Relaxed structures from a DFT study of the reaction GeH3* → GeH2* + H* (decomposition of an adsorbed fragment; the group's H moves to a surface Si atom that is three or more bonds from its site, and its Ge atom bonds to a surface Si atom that is two bonds from its site) at the two atoms of one dimer (Si-GeH3 and Si-H) on otherwise clean Si(001)-2×1, with one P atom just under the site

They can include metastable forms and reference structures, such as a clean host or a free molecule. Learned potentials proposed many of the starting structures, and made any amorphous part.

A slab (GeH36PSi111, net moment 1 μB), relaxed in r2SCAN+rVV10 with the first 64 atoms held:
149
Lattice="15.3748 0 0 0 15.3748 0 0 0 25" pbc="T T F"
H 1.922 0.789 6
H 5.766 0.789 6
H 9.609 0.789 6
H 13.453 0.789 6
H 1.922 3.055 6
H 5.766 3.055 6
H 9.609 3.055 6
H 13.453 3.055 6
H 1.922 4.633 6
H 5.766 4.633 6
H 9.609 4.633 6
H 13.453 4.633 6
H 1.922 6.899 6
H 5.766 6.899 6
H 9.609 6.899 6
H 13.453 6.899 6
H 1.922 8.476 6
H 5.766 8.476 6
H 9.609 8.476 6
H 13.453 8.476 6
H 1.922 10.742 6
H 5.766 10.742 6
H 9.609 10.742 6
H 13.453 10.742 6
H 1.922 12.32 6
H 5.766 12.32 6
H 9.609 12.32 6
H 13.453 12.32 6
H 1.922 14.586 6
H 5.766 14.586 6
H 9.609 14.586 6
H 13.453 14.586 6
Si 1.922 1.922 6.968
Si 5.766 1.922 6.968
Si 9.609 1.922 6.968
Si 13.453 1.922 6.968
Si 1.922 5.766 6.968
Si 5.766 5.766 6.968
Si 9.609 5.766 6.968
Si 13.453 5.766 6.968
Si 1.922 9.609 6.968
Si 5.766 9.609 6.968
Si 9.609 9.609 6.968
Si 13.453 9.609 6.968
Si 1.922 13.453 6.968
Si 5.766 13.453 6.968
Si 9.609 13.453 6.968
Si 13.453 13.453 6.968
Si 0 1.922 8.327
Si 3.844 1.922 8.327
Si 7.687 1.922 8.327
Si 11.531 1.922 8.327
Si 0 5.766 8.327
Si 3.844 5.766 8.327
Si 7.687 5.766 8.327
Si 11.531 5.766 8.327
Si 0 9.609 8.327
Si 3.844 9.609 8.327
Si 7.687 9.609 8.327
Si 11.531 9.609 8.327
Si 0 13.453 8.327
Si 3.844 13.453 8.327
Si 7.687 13.453 8.327
Si 11.531 13.453 8.327
Si 3.887 0 9.691
Si 7.662 0.001 9.694
Si 11.568 0.007 9.706
Si 15.344 0.001 9.692
Si 3.854 3.842 9.677
Si 7.634 3.841 9.665
Si 11.587 3.836 9.667
Si 15.342 3.841 9.683
Si 3.883 7.691 9.674
Si 7.659 7.692 9.663
Si 11.613 7.693 9.666
Si 15.371 7.688 9.681
Si 3.858 11.53 9.693
Si 7.628 11.528 9.695
Si 11.535 11.525 9.703
Si 15.319 11.532 9.689
Si 9.608 3.795 10.888
Si 9.639 7.73 10.886
Si 1.932 -0.001 10.958
Si 9.607 0.01 10.991
Si 1.912 3.843 10.968
Si 1.948 7.692 10.962
Si 1.895 11.536 10.961
Si 9.568 11.514 10.988
Si 5.746 3.813 11.108
Si 13.456 3.828 11.132
Si 5.78 7.727 11.107
Si 13.492 7.693 11.129
Si 13.424 11.536 11.146
Si 5.783 15.365 11.145
Si 13.462 0.006 11.159
Si 5.74 11.532 11.152
Si 9.729 5.763 12.082
Si 1.912 1.918 12.282
Si 9.594 1.95 12.317
Si 1.974 5.771 12.28
Si 1.914 9.613 12.28
Si 9.559 9.573 12.312
Si 9.586 13.447 12.31
Si 1.908 13.456 12.284
Si 5.746 5.769 12.437
Si 5.728 1.92 12.548
Si 13.521 5.763 12.507
Si 13.47 9.604 12.545
Si 13.444 1.928 12.576
Si 5.744 9.61 12.568
Si 5.744 13.45 12.567
Si 13.449 13.454 12.565
P 7.894 5.773 13.398
Si 11.455 5.762 13.684
Si 3.717 1.805 13.806
Si 11.389 1.893 13.823
Si 0.107 2.027 13.813
Si 7.733 2.032 13.829
Si 0.153 5.665 13.801
Si 3.789 5.872 13.831
Si 3.72 9.512 13.805
Si 11.423 9.556 13.776
Si 0.112 9.712 13.816
Si 7.766 13.345 13.832
Si 0.101 13.354 13.814
Si 3.717 13.56 13.81
Si 11.416 13.555 13.826
Si 7.76 9.595 13.851
Si 0.976 0.001 14.54
Si 2.89 3.843 14.528
Si 1.005 7.691 14.53
Si 2.849 11.536 14.532
Si 8.663 0.009 14.597
Si 10.501 11.543 14.569
Si 10.798 3.896 14.936
Si 8.392 4.093 14.903
Si 8.341 7.478 14.889
Si 10.748 7.614 14.937
Si 10.885 0.033 15.216
Si 8.286 11.479 15.239
Si 0.667 3.849 15.256
Si 3.232 7.698 15.27
Si 0.629 11.534 15.261
Si 3.2 15.371 15.272
H 11.24 4.004 16.358
H 11.217 7.555 16.352
H 6.053 5.758 16.544
Ge 7.586 5.778 16.498
H 8.136 5.777 17.925

A slab (GeH36PSi111, net moment 1 μB), relaxed in r2SCAN+rVV10 with the first 64 atoms held:
149
Lattice="15.3748 0 0 0 15.3748 0 0 0 25" pbc="T T F"
H 1.922 0.789 6
H 5.766 0.789 6
H 9.609 0.789 6
H 13.453 0.789 6
H 1.922 3.055 6
H 5.766 3.055 6
H 9.609 3.055 6
H 13.453 3.055 6
H 1.922 4.633 6
H 5.766 4.633 6
H 9.609 4.633 6
H 13.453 4.633 6
H 1.922 6.899 6
H 5.766 6.899 6
H 9.609 6.899 6
H 13.453 6.899 6
H 1.922 8.476 6
H 5.766 8.476 6
H 9.609 8.476 6
H 13.453 8.476 6
H 1.922 10.742 6
H 5.766 10.742 6
H 9.609 10.742 6
H 13.453 10.742 6
H 1.922 12.32 6
H 5.766 12.32 6
H 9.609 12.32 6
H 13.453 12.32 6
H 1.922 14.586 6
H 5.766 14.586 6
H 9.609 14.586 6
H 13.453 14.586 6
Si 1.922 1.922 6.968
Si 5.766 1.922 6.968
Si 9.609 1.922 6.968
Si 13.453 1.922 6.968
Si 1.922 5.766 6.968
Si 5.766 5.766 6.968
Si 9.609 5.766 6.968
Si 13.453 5.766 6.968
Si 1.922 9.609 6.968
Si 5.766 9.609 6.968
Si 9.609 9.609 6.968
Si 13.453 9.609 6.968
Si 1.922 13.453 6.968
Si 5.766 13.453 6.968
Si 9.609 13.453 6.968
Si 13.453 13.453 6.968
Si 0 1.922 8.327
Si 3.844 1.922 8.327
Si 7.687 1.922 8.327
Si 11.531 1.922 8.327
Si 0 5.766 8.327
Si 3.844 5.766 8.327
Si 7.687 5.766 8.327
Si 11.531 5.766 8.327
Si 0 9.609 8.327
Si 3.844 9.609 8.327
Si 7.687 9.609 8.327
Si 11.531 9.609 8.327
Si 0 13.453 8.327
Si 3.844 13.453 8.327
Si 7.687 13.453 8.327
Si 11.531 13.453 8.327
Si 3.906 0 9.688
Si 7.673 0 9.697
Si 11.562 0.006 9.708
Si 15.34 0.002 9.694
Si 3.861 3.841 9.682
Si 7.647 3.839 9.666
Si 11.581 3.835 9.669
Si 15.334 3.843 9.686
Si 3.884 7.691 9.67
Si 7.665 7.694 9.662
Si 11.603 7.694 9.669
Si 15.348 7.686 9.681
Si 3.863 11.531 9.693
Si 7.635 11.53 9.689
Si 11.533 11.525 9.698
Si 15.316 11.53 9.687
Si 1.945 0 10.938
Si 9.611 3.797 10.903
Si 1.938 7.687 10.937
Si 9.635 7.72 10.897
Si 9.61 0.019 11.007
Si 1.911 3.845 10.965
Si 1.896 11.531 10.958
Si 9.57 11.508 10.985
Si 5.759 3.806 11.107
Si 13.451 3.832 11.136
Si 5.78 7.726 11.098
Si 13.474 7.678 11.143
Si 5.75 11.541 11.147
Si 13.421 11.531 11.14
Si 5.796 0 11.155
Si 13.456 0.014 11.163
Si 9.749 5.76 12.103
Si 1.918 1.913 12.279
Si 9.612 1.957 12.343
Si 1.936 5.781 12.275
Si 1.882 9.598 12.266
Si 9.554 9.569 12.309
Si 9.581 13.443 12.3
Si 1.912 13.461 12.276
Si 5.793 5.77 12.422
Si 13.466 5.749 12.536
Si 13.451 9.605 12.541
Si 5.768 1.924 12.574
Si 13.409 1.936 12.582
Si 5.776 9.616 12.552
Si 5.761 13.454 12.576
Si 13.435 13.451 12.554
P 7.91 5.766 13.406
Si 3.734 1.79 13.811
Si 0.09 2.021 13.8
Si 0.129 5.695 13.787
Si 11.419 5.656 13.753
Si 3.806 5.803 13.778
Si 11.412 9.537 13.781
Si 3.729 9.583 13.751
Si 0.1 9.673 13.799
Si 7.783 13.342 13.845
Si 0.089 13.359 13.805
Si 11.41 13.541 13.819
Si 3.724 13.58 13.819
Si 11.382 2.02 13.861
Si 7.772 2.066 13.873
Si 7.772 9.584 13.865
Si 0.977 0.004 14.548
Si 2.842 3.809 14.524
Si 2.795 11.573 14.531
Si 8.67 0.017 14.595
Si 10.492 11.527 14.558
Si 8.546 4.106 14.929
Si 8.346 7.469 14.897
Si 10.757 7.581 14.931
Si 0.69 7.682 14.893
Si 3.075 7.694 14.999
Si 10.887 0.059 15.126
Si 0.633 3.854 15.215
Si 0.584 11.522 15.229
Si 8.284 11.473 15.249
Si 3.205 0.001 15.291
Si 10.927 3.907 15.257
H 6.05 5.723 16.442
H 11.207 7.576 16.354
H 3.628 7.704 16.382
Ge 7.588 5.747 16.481
H 8.038 5.807 17.943

A slab (GeH36PSi111, net moment 1 μB), relaxed in r2SCAN+rVV10 with the first 64 atoms held:
149
Lattice="15.3748 0 0 0 15.3748 0 0 0 25" pbc="T T F"
H 1.922 0.789 6
H 5.766 0.789 6
H 9.609 0.789 6
H 13.453 0.789 6
H 1.922 3.055 6
H 5.766 3.055 6
H 9.609 3.055 6
H 13.453 3.055 6
H 1.922 4.633 6
H 5.766 4.633 6
H 9.609 4.633 6
H 13.453 4.633 6
H 1.922 6.899 6
H 5.766 6.899 6
H 9.609 6.899 6
H 13.453 6.899 6
H 1.922 8.476 6
H 5.766 8.476 6
H 9.609 8.476 6
H 13.453 8.476 6
H 1.922 10.742 6
H 5.766 10.742 6
H 9.609 10.742 6
H 13.453 10.742 6
H 1.922 12.32 6
H 5.766 12.32 6
H 9.609 12.32 6
H 13.453 12.32 6
H 1.922 14.586 6
H 5.766 14.586 6
H 9.609 14.586 6
H 13.453 14.586 6
Si 1.922 1.922 6.968
Si 5.766 1.922 6.968
Si 9.609 1.922 6.968
Si 13.453 1.922 6.968
Si 1.922 5.766 6.968
Si 5.766 5.766 6.968
Si 9.609 5.766 6.968
Si 13.453 5.766 6.968
Si 1.922 9.609 6.968
Si 5.766 9.609 6.968
Si 9.609 9.609 6.968
Si 13.453 9.609 6.968
Si 1.922 13.453 6.968
Si 5.766 13.453 6.968
Si 9.609 13.453 6.968
Si 13.453 13.453 6.968
Si 0 1.922 8.327
Si 3.844 1.922 8.327
Si 7.687 1.922 8.327
Si 11.531 1.922 8.327
Si 0 5.766 8.327
Si 3.844 5.766 8.327
Si 7.687 5.766 8.327
Si 11.531 5.766 8.327
Si 0 9.609 8.327
Si 3.844 9.609 8.327
Si 7.687 9.609 8.327
Si 11.531 9.609 8.327
Si 0 13.453 8.327
Si 3.844 13.453 8.327
Si 7.687 13.453 8.327
Si 11.531 13.453 8.327
Si 3.887 0 9.691
Si 7.663 0.001 9.694
Si 11.568 0.007 9.706
Si 15.344 0.001 9.693
Si 3.854 3.842 9.677
Si 7.634 3.841 9.665
Si 11.587 3.836 9.667
Si 15.342 3.842 9.683
Si 3.883 7.691 9.675
Si 7.659 7.692 9.664
Si 11.613 7.694 9.667
Si 15.37 7.688 9.682
Si 3.858 11.53 9.693
Si 7.628 11.528 9.695
Si 11.535 11.525 9.704
Si 15.318 11.532 9.689
Si 9.608 3.795 10.888
Si 9.639 7.73 10.886
Si 1.932 0 10.959
Si 9.608 0.011 10.991
Si 1.912 3.844 10.968
Si 1.948 7.692 10.962
Si 1.895 11.536 10.961
Si 9.568 11.514 10.989
Si 5.746 3.813 11.109
Si 13.456 3.828 11.133
Si 5.78 7.726 11.108
Si 13.492 7.693 11.13
Si 13.424 11.536 11.147
Si 5.783 15.366 11.145
Si 13.462 0.006 11.159
Si 5.74 11.532 11.152
Si 9.729 5.763 12.082
Si 1.912 1.919 12.282
Si 9.594 1.95 12.317
Si 1.974 5.771 12.281
Si 1.915 9.614 12.279
Si 9.559 9.572 12.312
Si 9.586 13.448 12.311
Si 1.91 13.456 12.284
Si 5.747 5.769 12.438
Si 5.728 1.92 12.549
Si 13.521 5.763 12.508
Si 13.47 9.604 12.547
Si 13.444 1.928 12.576
Si 5.744 9.611 12.567
Si 5.744 13.451 12.566
Si 13.449 13.454 12.566
P 7.894 5.774 13.399
Si 11.454 5.762 13.685
Si 3.717 1.805 13.806
Si 11.388 1.893 13.823
Si 0.107 2.026 13.813
Si 7.733 2.033 13.829
Si 0.153 5.664 13.802
Si 3.789 5.872 13.832
Si 3.721 9.512 13.806
Si 11.422 9.556 13.777
Si 0.113 9.712 13.816
Si 7.766 13.348 13.832
Si 0.102 13.353 13.814
Si 3.718 13.559 13.811
Si 11.416 13.556 13.827
Si 7.76 9.595 13.851
Si 0.977 0 14.54
Si 2.89 3.842 14.529
Si 1.006 7.691 14.53
Si 2.851 11.535 14.536
Si 8.663 0.01 14.599
Si 10.5 11.544 14.567
Si 10.798 3.895 14.935
Si 8.392 4.092 14.903
Si 8.34 7.479 14.891
Si 10.748 7.614 14.938
Si 10.887 0.033 15.219
Si 8.286 11.48 15.235
Si 0.666 3.848 15.257
Si 3.232 7.698 15.27
Si 0.629 11.534 15.263
Si 3.201 15.371 15.272
H 11.239 4.003 16.357
H 11.216 7.553 16.353
H 6.055 5.757 16.545
Ge 7.588 5.776 16.498
H 8.137 5.774 17.926

A slab (GeH36PSi111, net moment 1 μB), relaxed in r2SCAN+rVV10 with the first 64 atoms held:
149
Lattice="15.3748 0 0 0 15.3748 0 0 0 25" pbc="T T F"
H 1.922 0.789 6
H 5.766 0.789 6
H 9.609 0.789 6
H 13.453 0.789 6
H 1.922 3.055 6
H 5.766 3.055 6
H 9.609 3.055 6
H 13.453 3.055 6
H 1.922 4.633 6
H 5.766 4.633 6
H 9.609 4.633 6
H 13.453 4.633 6
H 1.922 6.899 6
H 5.766 6.899 6
H 9.609 6.899 6
H 13.453 6.899 6
H 1.922 8.476 6
H 5.766 8.476 6
H 9.609 8.476 6
H 13.453 8.476 6
H 1.922 10.742 6
H 5.766 10.742 6
H 9.609 10.742 6
H 13.453 10.742 6
H 1.922 12.32 6
H 5.766 12.32 6
H 9.609 12.32 6
H 13.453 12.32 6
H 1.922 14.586 6
H 5.766 14.586 6
H 9.609 14.586 6
H 13.453 14.586 6
Si 1.922 1.922 6.968
Si 5.766 1.922 6.968
Si 9.609 1.922 6.968
Si 13.453 1.922 6.968
Si 1.922 5.766 6.968
Si 5.766 5.766 6.968
Si 9.609 5.766 6.968
Si 13.453 5.766 6.968
Si 1.922 9.609 6.968
Si 5.766 9.609 6.968
Si 9.609 9.609 6.968
Si 13.453 9.609 6.968
Si 1.922 13.453 6.968
Si 5.766 13.453 6.968
Si 9.609 13.453 6.968
Si 13.453 13.453 6.968
Si 0 1.922 8.327
Si 3.844 1.922 8.327
Si 7.687 1.922 8.327
Si 11.531 1.922 8.327
Si 0 5.766 8.327
Si 3.844 5.766 8.327
Si 7.687 5.766 8.327
Si 11.531 5.766 8.327
Si 0 9.609 8.327
Si 3.844 9.609 8.327
Si 7.687 9.609 8.327
Si 11.531 9.609 8.327
Si 0 13.453 8.327
Si 3.844 13.453 8.327
Si 7.687 13.453 8.327
Si 11.531 13.453 8.327
Si 15.335 -0.001 9.696
Si 7.64 3.847 9.69
Si 15.313 3.844 9.684
Si 3.871 3.851 9.698
Si 11.533 3.853 9.703
Si 3.893 7.678 9.667
Si 7.665 7.686 9.664
Si 11.601 7.67 9.672
Si 15.36 7.684 9.685
Si 3.854 11.539 9.674
Si 7.635 11.533 9.672
Si 11.58 11.545 9.66
Si 15.32 11.534 9.677
Si 3.904 15.372 9.689
Si 7.673 15.371 9.7
Si 11.553 15.367 9.716
Si 1.941 0.003 10.937
Si 1.895 3.846 10.946
Si 1.955 7.687 10.942
Si 9.632 7.657 10.903
Si 1.895 11.535 10.942
Si 9.617 11.575 10.887
Si 9.568 3.844 10.996
Si 9.602 15.356 11.027
Si 13.426 3.834 11.143
Si 5.782 7.682 11.099
Si 13.482 7.676 11.137
Si 13.443 11.539 11.132
Si 5.734 11.559 11.109
Si 5.795 -0.001 11.152
Si 5.765 3.836 11.16
Si 13.452 15.372 11.168
Si 9.728 9.623 12.087
Si 1.918 1.922 12.271
Si 9.598 1.923 12.332
Si 1.948 5.769 12.274
Si 9.584 5.793 12.306
Si 1.942 9.611 12.265
Si 9.578 13.401 12.34
Si 1.908 13.458 12.268
Si 5.732 9.617 12.448
Si 13.45 5.756 12.545
Si 13.487 9.608 12.52
Si 5.777 1.914 12.569
Si 13.427 1.928 12.577
Si 5.803 5.789 12.55
Si 5.76 13.446 12.569
Si 13.423 13.439 12.574
Si 7.866 9.617 13.411
Si 11.434 9.605 13.699
Si 3.738 1.81 13.8
Si 11.396 1.898 13.84
Si 0.099 2.028 13.803
Si 7.782 2.08 13.843
Si 0.116 5.653 13.806
Si 11.404 5.75 13.795
P 7.814 5.791 13.807
Si 3.772 5.876 13.825
Si 3.763 9.506 13.798
Si 0.125 9.711 13.794
Si 0.093 13.341 13.805
Si 11.383 13.448 13.836
Si 3.725 13.569 13.797
Si 7.75 13.337 13.9
Si 2.873 3.842 14.542
Si 1.005 7.682 14.534
Si 2.864 11.533 14.529
Si 0.981 15.371 14.538
Si 8.646 0.032 14.588
Si 8.388 7.857 14.849
Si 10.632 3.852 14.909
Si 10.781 7.712 14.93
Si 8.409 11.267 14.991
Si 10.807 11.462 14.984
Si 10.868 15.36 15.129
Si 3.207 0.002 15.265
Si 0.647 3.84 15.259
Si 8.238 3.966 15.29
Si 3.234 7.699 15.267
Si 0.642 11.523 15.254
H 11.243 7.77 16.347
H 11.338 11.376 16.376
H 6.055 9.517 16.471
Ge 7.591 9.495 16.528
H 8.025 9.419 17.999

A slab (GeH38PSi111, net moment 1 μB), relaxed in r2SCAN+rVV10 with the first 64 atoms held:
151
Lattice="15.3748 0 0 0 15.3748 0 0 0 25" pbc="T T F"
H 1.922 0.789 6
H 5.766 0.789 6
H 9.609 0.789 6
H 13.453 0.789 6
H 1.922 3.055 6
H 5.766 3.055 6
H 9.609 3.055 6
H 13.453 3.055 6
H 1.922 4.633 6
H 5.766 4.633 6
H 9.609 4.633 6
H 13.453 4.633 6
H 1.922 6.899 6
H 5.766 6.899 6
H 9.609 6.899 6
H 13.453 6.899 6
H 1.922 8.476 6
H 5.766 8.476 6
H 9.609 8.476 6
H 13.453 8.476 6
H 1.922 10.742 6
H 5.766 10.742 6
H 9.609 10.742 6
H 13.453 10.742 6
H 1.922 12.32 6
H 5.766 12.32 6
H 9.609 12.32 6
H 13.453 12.32 6
H 1.922 14.586 6
H 5.766 14.586 6
H 9.609 14.586 6
H 13.453 14.586 6
Si 1.922 1.922 6.968
Si 5.766 1.922 6.968
Si 9.609 1.922 6.968
Si 13.453 1.922 6.968
Si 1.922 5.766 6.968
Si 5.766 5.766 6.968
Si 9.609 5.766 6.968
Si 13.453 5.766 6.968
Si 1.922 9.609 6.968
Si 5.766 9.609 6.968
Si 9.609 9.609 6.968
Si 13.453 9.609 6.968
Si 1.922 13.453 6.968
Si 5.766 13.453 6.968
Si 9.609 13.453 6.968
Si 13.453 13.453 6.968
Si 0 1.922 8.327
Si 3.844 1.922 8.327
Si 7.687 1.922 8.327
Si 11.531 1.922 8.327
Si 0 5.766 8.327
Si 3.844 5.766 8.327
Si 7.687 5.766 8.327
Si 11.531 5.766 8.327
Si 0 9.609 8.327
Si 3.844 9.609 8.327
Si 7.687 9.609 8.327
Si 11.531 9.609 8.327
Si 0 13.453 8.327
Si 3.844 13.453 8.327
Si 7.687 13.453 8.327
Si 11.531 13.453 8.327
Si 3.876 0.001 9.688
Si 7.648 0.001 9.694
Si 11.552 0.005 9.711
Si 15.343 0.001 9.691
Si 3.862 3.841 9.68
Si 7.642 3.839 9.67
Si 11.599 3.838 9.661
Si 15.357 3.843 9.68
Si 3.871 7.689 9.672
Si 7.655 7.692 9.666
Si 11.603 7.696 9.674
Si 15.363 7.689 9.685
Si 3.863 11.531 9.694
Si 7.634 11.529 9.694
Si 11.551 11.523 9.694
Si 15.33 11.53 9.685
Si 9.627 3.8 10.885
Si 9.627 7.739 10.903
Si 1.926 -0.001 10.965
Si 9.584 0.008 11.001
Si 1.922 3.844 10.973
Si 1.94 7.692 10.968
Si 1.902 11.535 10.963
Si 9.587 11.511 10.97
Si 13.453 0.002 11.15
Si 5.755 3.806 11.118
Si 13.469 3.839 11.118
Si 5.769 7.719 11.096
Si 13.483 7.697 11.136
Si 13.438 11.524 11.136
Si 5.766 15.371 11.142
Si 5.749 11.538 11.154
Si 9.726 5.764 12.089
Si 1.916 1.919 12.286
Si 9.557 1.959 12.32
Si 1.973 5.771 12.285
Si 1.908 9.615 12.282
Si 9.571 9.589 12.317
Si 9.563 13.434 12.296
Si 1.909 13.453 12.286
Si 5.738 5.769 12.435
Si 13.475 1.935 12.547
Si 13.523 5.761 12.51
Si 5.724 9.604 12.549
Si 13.465 13.446 12.544
Si 5.738 1.913 12.565
Si 13.458 9.606 12.558
Si 5.743 13.46 12.565
P 7.885 5.762 13.398
Si 11.454 5.766 13.688
Si 3.719 1.809 13.808
Si 0.115 2.033 13.817
Si 11.426 1.991 13.784
Si 0.154 5.664 13.804
Si 3.785 5.871 13.834
Si 3.712 9.509 13.805
Si 7.736 9.54 13.825
Si 11.4 9.6 13.788
Si 0.107 9.711 13.816
Si 0.102 13.345 13.813
Si 11.421 13.395 13.777
Si 7.775 13.483 13.817
Si 3.716 13.559 13.81
Si 7.75 1.947 13.852
Si 0.963 -0.001 14.528
Si 2.893 3.844 14.531
Si 0.997 7.692 14.53
Si 2.848 11.535 14.527
Si 10.479 0.009 14.551
Si 10.738 3.925 14.947
Si 8.33 4.063 14.898
Si 8.361 7.46 14.89
Si 10.77 7.63 14.931
Si 8.348 11.505 15.022
Si 10.756 11.503 15.024
Si 8.276 0.023 15.167
Si 0.668 3.853 15.265
Si 3.224 7.698 15.272
Si 0.627 11.529 15.267
Si 3.184 15.372 15.262
H 11.206 3.984 16.362
H 11.224 7.55 16.35
H 7.842 11.506 16.425
H 11.304 11.519 16.41
Ge 7.578 5.774 16.496
H 6.046 5.79 16.556
H 8.138 5.779 17.92

A slab (GeH36PSi111, net moment 1 μB), relaxed in r2SCAN+rVV10 with the first 64 atoms held:
149
Lattice="15.3748 0 0 0 15.3748 0 0 0 25" pbc="T T F"
H 1.922 0.789 6
H 5.766 0.789 6
H 9.609 0.789 6
H 13.453 0.789 6
H 1.922 3.055 6
H 5.766 3.055 6
H 9.609 3.055 6
H 13.453 3.055 6
H 1.922 4.633 6
H 5.766 4.633 6
H 9.609 4.633 6
H 13.453 4.633 6
H 1.922 6.899 6
H 5.766 6.899 6
H 9.609 6.899 6
H 13.453 6.899 6
H 1.922 8.476 6
H 5.766 8.476 6
H 9.609 8.476 6
H 13.453 8.476 6
H 1.922 10.742 6
H 5.766 10.742 6
H 9.609 10.742 6
H 13.453 10.742 6
H 1.922 12.32 6
H 5.766 12.32 6
H 9.609 12.32 6
H 13.453 12.32 6
H 1.922 14.586 6
H 5.766 14.586 6
H 9.609 14.586 6
H 13.453 14.586 6
Si 1.922 1.922 6.968
Si 5.766 1.922 6.968
Si 9.609 1.922 6.968
Si 13.453 1.922 6.968
Si 1.922 5.766 6.968
Si 5.766 5.766 6.968
Si 9.609 5.766 6.968
Si 13.453 5.766 6.968
Si 1.922 9.609 6.968
Si 5.766 9.609 6.968
Si 9.609 9.609 6.968
Si 13.453 9.609 6.968
Si 1.922 13.453 6.968
Si 5.766 13.453 6.968
Si 9.609 13.453 6.968
Si 13.453 13.453 6.968
Si 0 1.922 8.327
Si 3.844 1.922 8.327
Si 7.687 1.922 8.327
Si 11.531 1.922 8.327
Si 0 5.766 8.327
Si 3.844 5.766 8.327
Si 7.687 5.766 8.327
Si 11.531 5.766 8.327
Si 0 9.609 8.327
Si 3.844 9.609 8.327
Si 7.687 9.609 8.327
Si 11.531 9.609 8.327
Si 0 13.453 8.327
Si 3.844 13.453 8.327
Si 7.687 13.453 8.327
Si 11.531 13.453 8.327
Si 3.898 0.003 9.684
Si 7.658 0 9.691
Si 11.545 0.005 9.715
Si 15.335 0.002 9.695
Si 3.872 3.841 9.685
Si 7.655 3.838 9.676
Si 11.589 3.837 9.664
Si 15.334 3.844 9.676
Si 3.888 7.689 9.665
Si 7.665 7.693 9.664
Si 11.595 7.696 9.678
Si 15.351 7.687 9.689
Si 3.871 11.531 9.695
Si 7.641 11.529 9.695
Si 11.542 11.523 9.693
Si 15.315 11.53 9.678
Si 1.939 0.003 10.938
Si 1.908 3.846 10.945
Si 9.631 3.793 10.906
Si 1.95 7.689 10.94
Si 9.626 7.727 10.915
Si 1.892 11.535 10.939
Si 9.582 0.016 11.012
Si 9.587 11.512 10.981
Si 5.782 0.007 11.146
Si 5.765 3.806 11.126
Si 13.459 3.838 11.126
Si 5.779 7.716 11.093
Si 13.472 7.682 11.15
Si 13.43 11.524 11.134
Si 13.447 0.013 11.16
Si 5.756 11.539 11.159
Si 9.746 5.757 12.106
Si 1.919 1.922 12.27
Si 1.969 5.771 12.27
Si 1.91 9.612 12.264
Si 9.57 9.588 12.319
Si 9.565 13.437 12.299
Si 1.915 13.456 12.268
Si 9.574 1.952 12.35
Si 5.782 5.773 12.44
Si 13.463 5.749 12.539
Si 5.749 9.597 12.548
Si 13.452 13.445 12.541
Si 5.786 1.918 12.586
Si 13.429 1.943 12.568
Si 13.44 9.607 12.554
Si 5.77 13.469 12.565
P 7.908 5.749 13.411
Si 3.74 1.805 13.796
Si 0.1 2.041 13.801
Si 11.408 2.096 13.845
Si 0.13 5.656 13.792
Si 11.413 5.659 13.758
Si 3.803 5.874 13.818
Si 3.724 9.501 13.794
Si 7.747 9.526 13.841
Si 11.398 9.584 13.797
Si 0.099 9.714 13.805
Si 0.099 13.345 13.801
Si 11.422 13.418 13.785
Si 7.789 13.509 13.833
Si 3.732 13.569 13.799
Si 7.788 1.972 13.898
Si 0.976 0.005 14.532
Si 10.528 0.065 14.543
Si 2.887 3.843 14.53
Si 1 7.685 14.533
Si 2.853 11.536 14.531
Si 8.482 4.071 14.923
Si 8.373 7.447 14.905
Si 10.785 7.598 14.926
Si 8.339 11.512 15.018
Si 10.737 11.509 14.965
Si 8.319 0.032 15.186
Si 3.199 0.001 15.261
Si 0.663 3.852 15.255
Si 10.877 3.93 15.285
Si 3.231 7.692 15.264
Si 0.631 11.531 15.257
H 11.231 7.566 16.35
H 7.84 11.51 16.424
Ge 7.582 5.741 16.486
H 6.044 5.764 16.469
H 8.058 5.802 17.939
